Relaxed structures from a DFT study of CNH2 adsorbed on N/Ti-terminated TiN(100)

They can include metastable forms and reference structures, such as a clean host or a free molecule. Learned potentials proposed many of the starting structures, and made any amorphous part.

A slab (CH2N49Ti48), relaxed in rev-vdW-DF2 with the first 48 atoms held:
100
Lattice="10.7848 0 0 -4.148 9.9552 0 0 0 22.5" pbc="T T F"
N 0.01 0 6
Ti 2.084 0.415 6
N 4.158 0.83 6
Ti 6.232 1.244 6
N 8.306 1.659 6
Ti -0.405 2.074 6
N 1.669 2.489 6
Ti 3.743 2.904 6
N 5.817 3.318 6
Ti 7.891 3.733 6
N -0.82 4.148 6
Ti 1.254 4.563 6
N 3.328 4.978 6
Ti 5.402 5.392 6
N 7.476 5.807 6
Ti -1.234 6.222 6
N 0.84 6.637 6
Ti 2.914 7.052 6
N 4.988 7.466 6
Ti 7.062 7.881 6
N -1.649 8.296 6
Ti 0.425 8.711 6
N 2.499 9.126 6
Ti 4.573 9.54 6
Ti 0.01 0 8.115
N 2.084 0.415 8.115
Ti 4.158 0.83 8.115
N 6.232 1.244 8.115
Ti 8.306 1.659 8.115
N -0.405 2.074 8.115
Ti 1.669 2.489 8.115
N 3.743 2.904 8.115
Ti 5.817 3.318 8.115
N 7.891 3.733 8.115
Ti -0.82 4.148 8.115
N 1.254 4.563 8.115
Ti 3.328 4.978 8.115
N 5.402 5.392 8.115
Ti 7.476 5.807 8.115
N -1.234 6.222 8.115
Ti 0.84 6.637 8.115
N 2.914 7.052 8.115
Ti 4.988 7.466 8.115
N 7.062 7.881 8.115
Ti -1.649 8.296 8.115
N 0.425 8.711 8.115
Ti 2.499 9.126 8.115
N 4.573 9.54 8.115
Ti 2.079 0.418 10.211
N 4.154 0.833 10.236
Ti 6.232 1.234 10.212
N 8.308 1.654 10.239
Ti -0.407 2.075 10.212
N 1.668 2.489 10.241
Ti 3.746 2.917 10.212
N 5.822 3.32 10.241
Ti 7.896 3.734 10.208
N -0.815 4.147 10.236
Ti 1.271 4.572 10.237
Ti 5.374 5.412 10.238
N 7.478 5.804 10.24
Ti -1.218 6.225 10.219
N 0.852 6.644 10.246
Ti 2.931 7.053 10.171
N 4.98 7.465 10.245
Ti 7.027 7.867 10.227
N -1.659 8.297 10.239
Ti 0.436 8.709 10.215
N 2.497 9.118 10.248
Ti 4.568 9.514 10.242
N -4.143 9.952 10.242
N 3.326 4.984 10.272
Ti 0.004 0.009 12.232
Ti 4.139 0.836 12.224
Ti 8.317 1.661 12.229
Ti 1.649 2.477 12.234
Ti 5.847 3.31 12.227
Ti -0.813 4.138 12.226
Ti 7.496 5.791 12.225
Ti 0.753 6.638 12.244
Ti -1.664 8.31 12.224
N 5.467 5.348 12.332
Ti 5.058 7.461 12.338
Ti 2.469 9.205 12.25
N 2.073 0.416 12.381
N 6.232 1.247 12.389
N -0.406 2.072 12.383
N 3.744 2.894 12.399
N 7.904 3.723 12.376
N 1.251 4.564 12.391
Ti 3.355 4.864 12.352
N -1.24 6.221 12.395
N 7.068 7.883 12.381
N 0.395 8.727 12.366
N 4.571 9.548 12.399
N 2.743 7.203 12.861
C 3.451 6.451 13.728
N 4.42 7.179 14.496
H 4.09 8.063 14.903
H 4.923 6.606 15.172

A slab (CH2N49Ti48), relaxed in rev-vdW-DF2 with the first 48 atoms held:
100
Lattice="10.7848 0 0 -4.148 9.9552 0 0 0 22.5" pbc="T T F"
N 0.01 0 6
Ti 2.084 0.415 6
N 4.158 0.83 6
Ti 6.232 1.244 6
N 8.306 1.659 6
Ti -0.405 2.074 6
N 1.669 2.489 6
Ti 3.743 2.904 6
N 5.817 3.318 6
Ti 7.891 3.733 6
N -0.82 4.148 6
Ti 1.254 4.563 6
N 3.328 4.978 6
Ti 5.402 5.392 6
N 7.476 5.807 6
Ti -1.234 6.222 6
N 0.84 6.637 6
Ti 2.914 7.052 6
N 4.988 7.466 6
Ti 7.062 7.881 6
N -1.649 8.296 6
Ti 0.425 8.711 6
N 2.499 9.126 6
Ti 4.573 9.54 6
Ti 0.01 0 8.115
N 2.084 0.415 8.115
Ti 4.158 0.83 8.115
N 6.232 1.244 8.115
Ti 8.306 1.659 8.115
N -0.405 2.074 8.115
Ti 1.669 2.489 8.115
N 3.743 2.904 8.115
Ti 5.817 3.318 8.115
N 7.891 3.733 8.115
Ti -0.82 4.148 8.115
N 1.254 4.563 8.115
Ti 3.328 4.978 8.115
N 5.402 5.392 8.115
Ti 7.476 5.807 8.115
N -1.234 6.222 8.115
Ti 0.84 6.637 8.115
N 2.914 7.052 8.115
Ti 4.988 7.466 8.115
N 7.062 7.881 8.115
Ti -1.649 8.296 8.115
N 0.425 8.711 8.115
Ti 2.499 9.126 8.115
N 4.573 9.54 8.115
N 0.009 0.002 10.24
Ti 2.081 0.406 10.208
N 4.158 0.826 10.241
Ti 6.233 1.254 10.215
N 8.302 1.66 10.244
Ti -0.413 2.067 10.215
N 1.666 2.484 10.236
Ti 3.755 2.912 10.215
Ti 7.873 3.729 10.232
N -0.822 4.144 10.237
Ti 1.254 4.564 10.2
N 3.322 4.976 10.249
Ti 5.385 5.374 10.239
N 7.481 5.806 10.238
Ti -1.225 6.226 10.214
N 0.849 6.638 10.239
Ti 2.938 7.043 10.239
Ti 7.041 7.879 10.241
N -1.649 8.295 10.238
Ti 0.427 8.706 10.211
N 2.499 9.125 10.243
Ti 4.575 9.542 10.221
N 5.818 3.316 10.283
N 4.986 7.473 10.262
Ti 0.025 0.009 12.236
Ti 4.148 0.821 12.229
Ti 8.312 1.658 12.24
Ti 1.657 2.469 12.222
Ti -0.808 4.132 12.227
N 5.41 5.417 12.245
Ti 7.591 5.822 12.216
Ti 0.835 6.639 12.23
Ti -1.64 8.307 12.23
Ti 2.478 9.134 12.232
N 3.717 2.867 12.335
Ti 3.269 4.931 12.304
Ti 4.974 7.579 12.327
N 2.083 0.41 12.383
N 6.224 1.253 12.407
N -0.406 2.073 12.386
Ti 5.822 3.274 12.359
N 7.895 3.746 12.392
N 1.254 4.55 12.389
N -1.215 6.22 12.393
N 2.91 7.056 12.384
N 7.076 7.876 12.395
N 0.428 8.71 12.384
N 4.57 9.553 12.41
C 5.032 5.142 13.563
N 5.143 6.418 14.356
H 6.013 6.494 14.897
H 4.372 6.465 15.028
